Relaxed structures from a DFT study of Pd on Rh's site at the 1/2⟨110⟩ 60° dislocation in Rh (Fm-3m)

They can include metastable forms and reference structures, such as a clean host or a free molecule. Learned potentials proposed many of the starting structures, and made any amorphous part.

The defect in the dipole's cell (PdRh629), relaxed in PBEsol with the first 423 atoms held:
630
Lattice="40.6923 0 -0.6684 1.2043 26.2167 0.6924 0 0 8.0214" pbc="T T T"
Rh 19.523 1.009 -0.283
Rh 24.29 0.858 -0.246
Rh 25.884 3.016 -0.175
Rh 21.156 3.115 -0.21
Rh 22.783 5.244 -0.15
Rh 38.204 7.618 -0.202
Rh 30.61 3.037 -0.112
Rh 35.337 3.162 -0.056
Rh 27.461 5.187 -0.125
Rh 32.133 5.243 -0.098
Rh 36.815 5.379 -0.078
Rh 24.398 7.395 -0.107
Rh 29.011 7.377 -0.102
Rh 19.806 7.525 -0.113
Rh 33.62 7.463 -0.122
Rh 25.966 9.565 -0.075
Rh 21.406 9.667 -0.066
Rh 40.088 3.338 0.003
Rh 22.964 11.813 -0.026
Rh 23.121 18.385 0.141
Rh 2.021 7.829 0.24
Rh 22.22 22.829 0.285
Rh 23.88 24.935 0.37
Rh 0.868 5.543 0.703
Rh 2.701 1.299 0.774
Rh 7.524 1.367 0.937
Rh 4.237 3.482 0.891
Rh 17.13 1.117 1.041
Rh 12.33 1.321 1.006
Rh 9.119 3.534 1.036
Rh 40.47 7.722 1.049
Rh 21.91 0.917 1.071
Rh 23.523 3.05 1.142
Rh 18.78 3.206 1.115
Rh 13.991 3.427 1.091
Rh 5.761 5.64 1.101
Rh 28.246 3.013 1.191
Rh 25.124 5.201 1.198
Rh 29.797 5.202 1.227
Rh 20.435 5.313 1.179
Rh 34.471 5.305 1.249
Rh 15.682 5.508 1.171
Rh 10.679 5.668 1.161
Rh 22.096 7.448 1.227
Rh 26.704 7.371 1.234
Rh 31.317 7.41 1.23
Rh 35.918 7.533 1.186
Rh 17.535 7.624 1.223
Rh 13.092 7.872 1.235
Rh 32.972 3.09 1.255
Rh 37.709 3.246 1.306
Rh 39.172 5.462 1.281
Rh 8.712 7.89 1.279
Rh 23.683 9.601 1.267
Rh 28.251 9.561 1.252
Rh 19.139 9.757 1.275
Rh 14.644 9.988 1.295
Rh 10.167 10.113 1.344
Rh 25.233 11.763 1.299
Rh 20.701 11.896 1.32
Rh 16.198 12.118 1.341
Rh 4.257 7.856 1.431
Rh 5.706 10.07 1.444
Rh 7.198 12.293 1.428
Rh 11.697 12.292 1.371
Rh 22.263 14.033 1.359
Rh 17.765 14.255 1.383
Rh 13.247 14.443 1.402
Rh 8.709 14.504 1.432
Rh 19.325 16.389 1.43
Rh 14.805 16.59 1.442
Rh 2.382 25.305 1.436
Rh 2.685 12.212 1.54
Rh 4.172 14.444 1.496
Rh 5.676 16.668 1.478
Rh 10.244 16.691 1.451
Rh 20.916 18.511 1.486
Rh 16.405 18.732 1.489
Rh 7.199 18.879 1.478
Rh 11.812 18.861 1.483
Rh 22.987 20.644 1.546
Rh 18.137 20.854 1.539
Rh 4.077 21.012 1.474
Rh 13.427 21.012 1.526
Rh 8.749 21.069 1.501
Rh 5.6 23.218 1.488
Rh 7.151 25.407 1.544
Rh 1.209 9.975 1.613
Rh 19.818 22.943 1.608
Rh 15.054 23.141 1.586
Rh 10.326 23.24 1.551
Rh 11.919 25.398 1.622
Rh 21.478 25.03 1.687
Rh 16.687 25.248 1.658
Rh 0.304 1.219 2.051
Rh 1.797 3.434 2.077
Rh 5.11 1.342 2.204
Rh 9.931 1.367 2.315
Rh 6.673 3.512 2.323
Rh 3.327 5.594 2.303
Rh 24.29 0.858 2.428
Rh 19.523 1.009 2.391
Rh 14.732 1.227 2.363
Rh 16.392 3.313 2.441
Rh 11.568 3.517 2.406
Rh 25.884 3.016 2.499
Rh 21.156 3.115 2.464
Rh 22.783 5.244 2.524
Rh 27.461 5.187 2.549
Rh 18.073 5.403 2.511
Rh 13.223 5.612 2.504
Rh 8.193 5.663 2.482
Rh 38.204 7.618 2.472
Rh 30.61 3.037 2.562
Rh 35.337 3.162 2.617
Rh 32.133 5.243 2.576
Rh 36.815 5.379 2.596
Rh 24.398 7.395 2.567
Rh 29.011 7.377 2.572
Rh 19.806 7.525 2.561
Rh 33.62 7.463 2.552
Rh 15.296 7.746 2.563
Rh 10.905 7.923 2.589
Rh 25.966 9.565 2.599
Rh 21.406 9.667 2.608
Rh 16.886 9.868 2.619
Rh 22.964 11.813 2.648
Rh 40.088 3.338 2.677
Rh 6.492 7.859 2.666
Rh 7.936 10.096 2.723
Rh 12.404 10.082 2.652
Rh 18.446 12.002 2.666
Rh 13.949 12.223 2.691
Rh 9.446 12.31 2.731
Rh 20.013 14.139 2.709
Rh 15.511 14.36 2.73
Rh 4.946 12.263 2.812
Rh 6.442 14.485 2.795
Rh 10.978 14.492 2.751
Rh 21.568 16.268 2.755
Rh 17.072 16.499 2.775
Rh 7.96 16.694 2.798
Rh 12.528 16.655 2.783
Rh 23.121 18.385 2.815
Rh 18.676 18.633 2.826
Rh 4.893 18.845 2.82
Rh 14.114 18.809 2.823
Rh 9.506 18.885 2.816
Rh 6.413 21.054 2.822
Rh 3.238 23.165 2.794
Rh 4.764 25.371 2.82
Rh 2.021 7.829 2.913
Rh 3.464 10.04 2.855
Rh 20.527 20.749 2.879
Rh 15.775 20.943 2.871
Rh 11.086 21.055 2.852
Rh 17.43 23.051 2.935
Rh 7.963 23.243 2.859
Rh 12.687 23.206 2.908
Rh 9.538 25.418 2.928
Rh 22.22 22.829 2.959
Rh 23.88 24.935 3.044
Rh 19.08 25.14 3.009
Rh 14.3 25.339 2.979
Rh 2.701 1.299 3.447
Rh 0.868 5.543 3.376
Rh 7.524 1.367 3.611
Rh 4.237 3.482 3.565
Rh 21.91 0.917 3.744
Rh 17.13 1.117 3.714
Rh 12.33 1.321 3.679
Rh 9.119 3.534 3.71
Rh 40.47 7.722 3.722
Rh 23.523 3.05 3.816
Rh 18.78 3.206 3.788
Rh 13.991 3.427 3.765
Rh 15.682 5.508 3.845
Rh 5.761 5.64 3.775
Rh 10.679 5.668 3.835
Rh 28.247 3.013 3.864
Rh 32.972 3.09 3.929
Rh 25.124 5.201 3.871
Rh 29.797 5.202 3.901
Rh 20.435 5.313 3.852
Rh 34.471 5.305 3.923
Rh 22.096 7.448 3.901
Rh 26.704 7.371 3.908
Rh 31.317 7.41 3.904
Rh 35.918 7.533 3.86
Rh 17.535 7.624 3.897
Rh 13.092 7.872 3.909
Rh 23.683 9.601 3.941
Rh 28.251 9.561 3.926
Rh 19.139 9.757 3.949
Rh 37.709 3.246 3.98
Rh 39.172 5.462 3.955
Rh 8.712 7.89 3.953
Rh 14.644 9.988 3.969
Rh 10.167 10.113 4.018
Rh 25.233 11.763 3.972
Rh 20.7 11.896 3.994
Rh 16.198 12.118 4.015
Rh 11.697 12.292 4.044
Rh 22.263 14.033 4.033
Rh 4.257 7.856 4.105
Rh 5.706 10.07 4.117
Rh 7.198 12.293 4.102
Rh 17.765 14.255 4.057
Rh 13.247 14.443 4.076
Rh 8.709 14.504 4.106
Rh 19.325 16.389 4.104
Rh 14.805 16.59 4.116
Rh 10.244 16.691 4.125
Rh 4.077 21.012 4.148
Rh 2.382 25.305 4.11
Rh 2.685 12.212 4.213
Rh 4.172 14.444 4.17
Rh 5.676 16.668 4.152
Rh 20.916 18.511 4.16
Rh 16.405 18.732 4.162
Rh 7.199 18.879 4.152
Rh 11.812 18.861 4.156
Rh 22.987 20.644 4.22
Rh 18.137 20.854 4.213
Rh 13.427 21.012 4.2
Rh 8.749 21.069 4.175
Rh 5.6 23.218 4.161
Rh 10.326 23.24 4.225
Rh 7.151 25.407 4.217
Rh 1.209 9.975 4.286
Rh 19.818 22.943 4.282
Rh 15.054 23.141 4.26
Rh 16.687 25.248 4.332
Rh 11.919 25.398 4.295
Rh 21.478 25.03 4.36
Rh 0.304 1.219 4.725
Rh 1.797 3.434 4.751
Rh 5.11 1.342 4.877
Rh 14.732 1.227 5.036
Rh 9.931 1.367 4.989
Rh 6.672 3.512 4.996
Rh 3.327 5.594 4.977
Rh 24.29 0.858 5.102
Rh 19.523 1.009 5.065
Rh 21.156 3.115 5.138
Rh 16.392 3.313 5.115
Rh 11.568 3.517 5.079
Rh 38.204 7.618 5.146
Rh 25.884 3.016 5.173
Rh 30.61 3.037 5.236
Rh 22.783 5.244 5.198
Rh 27.461 5.187 5.223
Rh 32.133 5.243 5.25
Rh 18.073 5.403 5.184
Rh 13.223 5.612 5.177
Rh 8.193 5.663 5.156
Rh 24.398 7.395 5.241
Rh 29.011 7.377 5.246
Rh 19.806 7.525 5.234
Rh 33.62 7.463 5.226
Rh 15.296 7.746 5.237
Rh 35.337 3.162 5.291
Rh 40.088 3.338 5.35
Rh 36.815 5.379 5.27
Rh 6.492 7.859 5.34
Rh 10.905 7.923 5.263
Rh 25.966 9.565 5.272
Rh 21.406 9.667 5.282
Rh 16.886 9.868 5.293
Rh 12.404 10.082 5.325
Rh 22.964 11.813 5.321
Rh 18.446 12.002 5.34
Rh 7.936 10.096 5.397
Rh 13.949 12.223 5.365
Rh 9.446 12.31 5.404
Rh 20.013 14.139 5.382
Rh 15.511 14.36 5.403
Rh 10.978 14.492 5.425
Rh 21.568 16.268 5.429
Rh 17.072 16.499 5.448
Rh 3.464 10.04 5.529
Rh 4.946 12.263 5.486
Rh 6.442 14.485 5.469
Rh 7.96 16.694 5.472
Rh 12.528 16.655 5.456
Rh 23.121 18.385 5.488
Rh 18.676 18.633 5.5
Rh 4.893 18.845 5.494
Rh 14.114 18.809 5.497
Rh 9.506 18.885 5.49
Rh 15.775 20.943 5.544
Rh 6.413 21.054 5.496
Rh 11.086 21.055 5.526
Rh 3.238 23.165 5.468
Rh 7.963 23.243 5.533
Rh 4.764 25.371 5.494
Rh 2.021 7.829 5.587
Rh 20.527 20.749 5.552
Rh 22.22 22.829 5.633
Rh 17.43 23.051 5.608
Rh 12.687 23.206 5.582
Rh 9.538 25.418 5.602
Rh 23.88 24.935 5.718
Rh 19.08 25.14 5.682
Rh 14.3 25.339 5.653
Rh 0.868 5.543 6.05
Rh 2.701 1.299 6.121
Rh 4.237 3.482 6.239
Rh 7.524 1.367 6.284
Rh 21.91 0.917 6.418
Rh 17.13 1.117 6.388
Rh 12.33 1.321 6.353
Rh 13.991 3.427 6.438
Rh 9.119 3.534 6.383
Rh 5.761 5.64 6.449
Rh 40.47 7.722 6.396
Rh 23.523 3.05 6.489
Rh 28.247 3.013 6.538
Rh 18.78 3.206 6.462
Rh 25.124 5.201 6.545
Rh 20.435 5.313 6.526
Rh 15.682 5.508 6.518
Rh 10.679 5.668 6.509
Rh 35.918 7.533 6.533
Rh 32.972 3.09 6.603
Rh 29.797 5.202 6.575
Rh 34.471 5.305 6.596
Rh 39.172 5.462 6.629
Rh 22.096 7.448 6.574
Rh 26.704 7.371 6.581
Rh 31.317 7.41 6.577
Rh 17.535 7.624 6.571
Rh 8.712 7.89 6.627
Rh 13.092 7.872 6.583
Rh 23.683 9.601 6.614
Rh 28.251 9.561 6.599
Rh 19.139 9.757 6.622
Rh 14.644 9.988 6.643
Rh 25.233 11.763 6.646
Rh 37.709 3.246 6.654
Rh 10.167 10.113 6.691
Rh 20.701 11.896 6.667
Rh 16.198 12.118 6.689
Rh 11.697 12.292 6.718
Rh 22.263 14.033 6.706
Rh 17.765 14.255 6.731
Rh 4.257 7.856 6.778
Rh 5.706 10.071 6.791
Rh 7.198 12.293 6.775
Rh 4.172 14.444 6.843
Rh 13.247 14.443 6.75
Rh 8.709 14.504 6.78
Rh 19.325 16.389 6.778
Rh 14.805 16.59 6.79
Rh 5.676 16.668 6.826
Rh 10.244 16.691 6.799
Rh 20.916 18.511 6.834
Rh 16.405 18.732 6.836
Rh 7.199 18.879 6.826
Rh 11.812 18.861 6.83
Rh 4.077 21.012 6.821
Rh 8.749 21.069 6.848
Rh 5.6 23.218 6.835
Rh 2.382 25.305 6.784
Rh 2.685 12.212 6.887
Rh 22.987 20.644 6.893
Rh 18.137 20.854 6.886
Rh 13.427 21.012 6.874
Rh 15.054 23.141 6.934
Rh 10.326 23.24 6.898
Rh 7.151 25.407 6.891
Rh 1.209 9.975 6.96
Rh 19.818 22.943 6.956
Rh 21.478 25.03 7.035
Rh 16.687 25.248 7.006
Rh 11.919 25.398 6.969
Rh 0.304 1.219 7.398
Rh 1.797 3.434 7.424
Rh 5.11 1.342 7.551
Rh 14.732 1.227 7.71
Rh 9.931 1.367 7.662
Rh 6.672 3.512 7.67
Rh 3.327 5.594 7.651
Rh 16.392 3.313 7.788
Rh 11.568 3.517 7.753
Rh 8.193 5.663 7.829
Rh 18.073 5.403 7.858
Rh 13.223 5.612 7.851
Rh 15.296 7.746 7.911
Rh 10.905 7.924 7.936
Rh 6.492 7.859 8.014
Rh 16.886 9.868 7.967
Rh 12.404 10.082 7.999
Rh 18.446 12.002 8.014
Rh 13.949 12.223 8.038
Rh 7.936 10.096 8.07
Rh 9.446 12.31 8.078
Rh 20.013 14.139 8.057
Rh 15.511 14.36 8.078
Rh 6.442 14.485 8.143
Rh 10.978 14.492 8.1
Rh 21.568 16.268 8.102
Rh 17.072 16.499 8.123
Rh 7.96 16.694 8.146
Rh 12.528 16.655 8.131
Rh 3.238 23.165 8.142
Rh 3.464 10.04 8.202
Rh 4.946 12.263 8.16
Rh 18.676 18.633 8.174
Rh 4.893 18.845 8.168
Rh 14.114 18.809 8.171
Rh 9.506 18.885 8.164
Rh 20.527 20.749 8.227
Rh 15.775 20.943 8.219
Rh 6.413 21.054 8.171
Rh 11.086 21.055 8.2
Rh 7.963 23.243 8.207
Rh 4.764 25.371 8.168
Rh 17.43 23.051 8.283
Rh 12.687 23.206 8.256
Rh 14.3 25.339 8.327
Rh 9.538 25.418 8.276
Rh 19.08 25.14 8.357
Rh 39.64 9.877 -0.3
Rh 29.058 0.85 -0.169
Rh 35.099 9.698 -0.171
Rh 36.58 11.945 -0.233
Rh 33.527 14.04 -0.161
Rh 33.828 0.95 -0.062
Rh 30.534 9.587 -0.102
Rh 27.502 11.751 -0.056
Rh 32.039 11.81 -0.119
Rh 29.014 13.961 -0.05
Rh 38.602 1.125 0.006
Rh 24.514 13.964 0.006
Rh 26.045 16.142 0.034
Rh 27.499 18.365 0.099
Rh 25.529 20.588 0.216
Rh 30.45 20.617 0.276
Rh 27.09 22.722 0.34
Rh 28.684 24.89 0.438
Rh 31.964 22.78 0.477
Rh 33.508 24.957 0.6
Rh 35.359 20.738 0.662
Rh 36.815 22.919 0.701
Rh 38.301 25.13 0.7
Rh 40.088 20.876 0.785
Rh 41.566 23.092 0.764
Rh 40.325 14.305 0.942
Rh 38.702 18.636 0.909
Rh 38.846 12.042 1.031
Rh 37.262 16.379 1.007
Rh 26.672 0.839 1.121
Rh 37.374 9.78 1.11
Rh 35.794 14.113 1.095
Pd 34.187 18.451 1.138
Rh 31.446 0.885 1.228
Rh 32.818 9.634 1.207
Rh 34.31 11.868 1.168
Rh 31.267 13.994 1.239
Rh 32.744 16.205 1.204
Rh 36.212 1.033 1.31
Rh 29.77 11.773 1.256
Rh 26.765 13.945 1.32
Rh 28.275 16.16 1.329
Rh 23.808 16.173 1.399
Rh 29.72 18.398 1.387
Rh 1.113 16.556 1.548
Rh 25.307 18.332 1.462
Rh 2.591 18.791 1.498
Rh 28.014 20.592 1.569
Rh 24.641 22.738 1.644
Rh 32.865 20.687 1.748
Rh 29.532 22.746 1.725
Rh 26.278 24.889 1.734
Rh 31.098 24.915 1.844
Rh 34.411 22.823 1.968
Rh 35.906 25.036 1.997
Rh 37.726 20.792 2.095
Rh 39.194 23.008 2.074
Rh 40.691 25.222 2.069
Rh 40.988 18.722 2.196
Rh 41.111 12.137 2.287
Rh 39.531 16.472 2.271
Rh 36.449 18.523 2.337
Rh 39.64 9.877 2.374
Rh 36.58 11.945 2.44
Rh 38.06 14.21 2.351
Rh 35.008 16.254 2.447
Rh 29.058 0.849 2.505
Rh 35.099 9.697 2.503
Rh 33.526 14.038 2.514
Rh 33.828 0.949 2.612
Rh 30.534 9.587 2.572
Rh 27.502 11.751 2.618
Rh 32.038 11.809 2.556
Rh 29.015 13.963 2.624
Rh 30.506 16.187 2.61
Rh 31.94 18.412 2.646
Rh 38.6 1.123 2.68
Rh 24.514 13.964 2.68
Rh 26.045 16.142 2.708
Rh 3.394 16.62 2.843
Rh 27.499 18.365 2.774
Rh 1.739 20.95 2.801
Rh 1.902 14.384 2.884
Rh 25.529 20.588 2.889
Rh 30.437 20.621 2.951
Rh 27.089 22.721 3.014
Rh 28.684 24.89 3.112
Rh 31.971 22.776 3.156
Rh 35.334 20.703 3.331
Rh 33.508 24.957 3.273
Rh 36.811 22.914 3.376
Rh 41.565 23.092 3.437
Rh 38.301 25.129 3.374
Rh 40.088 20.876 3.458
Rh 40.325 14.305 3.615
Rh 38.7 18.637 3.582
Rh 38.846 12.041 3.705
Rh 37.266 16.374 3.682
Rh 26.672 0.838 3.795
Rh 37.374 9.78 3.784
Rh 34.309 11.866 3.842
Rh 35.794 14.111 3.769
Rh 34.184 18.42 3.832
Rh 31.446 0.885 3.902
Rh 32.818 9.633 3.881
Rh 29.769 11.77 3.93
Rh 31.266 13.992 3.914
Rh 32.749 16.216 3.87
Rh 36.211 1.032 3.984
Rh 26.766 13.945 3.994
Rh 28.275 16.159 4.003
Rh 23.808 16.173 4.073
Rh 25.306 18.332 4.136
Rh 29.719 18.397 4.06
Rh 1.113 16.556 4.222
Rh 2.591 18.791 4.172
Rh 28.013 20.593 4.244
Rh 24.641 22.739 4.318
Rh 32.875 20.659 4.415
Rh 29.534 22.746 4.4
Rh 26.278 24.889 4.408
Rh 31.099 24.913 4.517
Rh 34.411 22.818 4.64
Rh 39.193 23.008 4.747
Rh 35.905 25.034 4.67
Rh 40.691 25.222 4.743
Rh 37.731 20.793 4.77
Rh 39.533 16.472 4.945
Rh 40.982 18.722 4.87
Rh 39.64 9.877 5.048
Rh 41.111 12.137 4.961
Rh 38.061 14.209 5.025
Rh 36.437 18.53 5.001
Rh 36.578 11.953 5.115
Rh 35.005 16.274 5.112
Rh 29.058 0.851 5.179
Rh 30.535 9.587 5.246
Rh 35.1 9.698 5.177
Rh 32.038 11.811 5.229
Rh 33.526 14.04 5.187
Rh 33.828 0.949 5.286
Rh 27.502 11.751 5.292
Rh 29.015 13.962 5.298
Rh 30.507 16.184 5.284
Rh 31.951 18.403 5.309
Rh 38.6 1.124 5.354
Rh 24.515 13.964 5.353
Rh 26.045 16.142 5.381
Rh 27.503 18.364 5.447
Rh 3.393 16.621 5.517
Rh 1.739 20.949 5.475
Rh 1.902 14.384 5.558
Rh 25.529 20.588 5.563
Rh 30.442 20.617 5.624
Rh 27.09 22.721 5.688
Rh 31.972 22.772 5.83
Rh 28.685 24.89 5.786
Rh 33.508 24.956 5.947
Rh 35.342 20.711 6.014
Rh 36.813 22.917 6.049
Rh 38.302 25.131 6.047
Rh 40.089 20.877 6.131
Rh 41.566 23.092 6.111
Rh 40.325 14.305 6.289
Rh 38.7 18.637 6.258
Rh 38.846 12.041 6.378
Rh 35.794 14.115 6.444
Rh 37.267 16.375 6.353
Rh 26.672 0.839 6.468
Rh 37.374 9.779 6.457
Rh 34.309 11.868 6.516
Rh 34.2 18.423 6.471
Rh 31.446 0.884 6.575
Rh 32.818 9.634 6.555
Rh 29.769 11.77 6.603
Rh 31.266 13.991 6.587
Rh 32.75 16.216 6.551
Rh 36.211 1.033 6.658
Rh 26.765 13.945 6.668
Rh 23.808 16.173 6.746
Rh 28.275 16.158 6.677
Rh 29.718 18.396 6.738
Rh 25.306 18.332 6.81
Rh 2.592 18.791 6.846
Rh 1.114 16.556 6.895
Rh 28.013 20.592 6.917
Rh 24.641 22.738 6.992
Rh 32.884 20.655 7.095
Rh 29.535 22.744 7.074
Rh 26.278 24.889 7.082
Rh 31.098 24.915 7.19
Rh 34.407 22.823 7.312
Rh 35.905 25.035 7.344
Rh 37.735 20.796 7.444
Rh 39.196 23.01 7.421
Rh 40.691 25.222 7.417
Rh 40.987 18.721 7.543
Rh 41.111 12.137 7.635
Rh 39.532 16.473 7.619
Rh 38.06 14.21 7.699
Rh 36.45 18.533 7.666
Rh 35.011 16.266 7.781
Rh 30.505 16.183 7.957
Rh 31.942 18.397 7.969
Rh 1.739 20.95 8.148
Rh 1.902 14.384 8.231
Rh 3.393 16.62 8.191
